Relaxed crystal structures

Pt5S4 (P21/c), relaxed in r2SCAN+rVV10:
{"group": "P2_1/c", "cell": {"a": 6.421, "b": 4.462, "c": 10.693, "beta": 101.62}, "sites": [["Pt", "2a", 0, 0, 0], ["Pt", "4e", 0.2234, 0.1579, 0.6784], ["Pt", "4e", 0.3328, 0.6731, 0.9998], ["S", "4e", 0.0887, 0.1334, 0.3631], ["S", "4e", 0.4922, 0.5413, 0.3558]]}

PtSe (P42/mmc), relaxed in r2SCAN+rVV10:
{"group": "P4_2/mmc", "cell": {"a": 3.642, "c": 6.439}, "sites": [["Pt", "2c", 0, 0.5, 0], ["Se", "2e", 0, 0, 0.25]]}

Pt2S3 (R-3m), relaxed in r2SCAN+rVV10:
{"group": "R-3m", "cell": {"a": 3.572, "c": 48.858}, "sites": [["Pt", "6c", 0, 0, 0.0514], ["Pt", "6c", 0, 0, 0.149], ["S", "6c", 0, 0, 0.257], ["S", "6c", 0, 0, 0.36], ["S", "6c", 0, 0, 0.4611]]}

Pt3S4 (R-3m), relaxed in r2SCAN+rVV10:
{"group": "R-3m", "cell": {"a": 3.58, "c": 33.631}, "sites": [["Pt", "3a", 0, 0, 0], ["Pt", "6c", 0, 0, 0.1412], ["S", "6c", 0, 0, 0.2973], ["S", "6c", 0, 0, 0.4438]]}

Pt2Se3 (R-3m), relaxed in r2SCAN+rVV10:
{"group": "R-3m", "cell": {"a": 3.74, "c": 50.134}, "sites": [["Pt", "6c", 0, 0, 0.0517], ["Pt", "6c", 0, 0, 0.1508], ["Se", "6c", 0, 0, 0.2558], ["Se", "6c", 0, 0, 0.3594], ["Se", "6c", 0, 0, 0.4615]]}
